Relaxed crystal structures

InS (Pnnm), relaxed in r2SCAN:
{"group": "Pnnm", "cell": {"a": 4.716, "b": 10.653, "c": 3.963}, "sites": [["In", "4g", 0.1242, 0.1194, 0], ["S", "4g", 0.0427, 0.6554, 0]]}

In6S7 (P21/m), relaxed in r2SCAN:
{"group": "P2_1/m", "cell": {"a": 9.169, "b": 3.906, "c": 17.386, "beta": 102.01}, "sites": [["In", "2e", 0.0239, 0.25, 0.1035], ["In", "2e", 0.0716, 0.25, 0.624], ["In", "2e", 0.327, 0.25, 0.969], ["In", "2e", 0.4727, 0.25, 0.7771], ["In", "2e", 0.6442, 0.25, 0.453], ["In", "2e", 0.8174, 0.25, 0.6873], ["S", "2e", 0.1163, 0.25, 0.8486], ["S", "2e", 0.1672, 0.25, 0.4972], ["S", "2e", 0.2379, 0.25, 0.2287], ["S", "2e", 0.5372, 0.25, 0.0894], ["S", "2e", 0.5584, 0.25, 0.5898], ["S", "2e", 0.7507, 0.25, 0.3239], ["S", "2e", 0.8314, 0.25, 0.9675]]}

Ag2S3 (Fdd2), relaxed in r2SCAN:
{"group": "Fdd2", "cell": {"a": 12.259, "b": 16.607, "c": 4.641}, "sites": [["Ag", "16b", 0.0419, 0.2074, 0], ["S", "8a", 0, 0, 0.2951], ["S", "16b", 0.1081, 0.0607, 0.0251]]}

InGeS3 (P-31m), relaxed in r2SCAN:
{"group": "P-31m", "cell": {"a": 6.326, "c": 6.836}, "sites": [["In", "2c", "1/3", "2/3", 0], ["Ge", "2e", 0, 0, 0.171], ["S", "6k", 0.3427, 0, 0.247]]}

In2S3 (R-3c), relaxed in r2SCAN:
{"group": "R-3c", "cell": {"a": 6.598, "c": 17.732}, "sites": [["In", "12c", 0, 0, 0.1457], ["S", "18e", 0.2997, 0, 0.25]]}
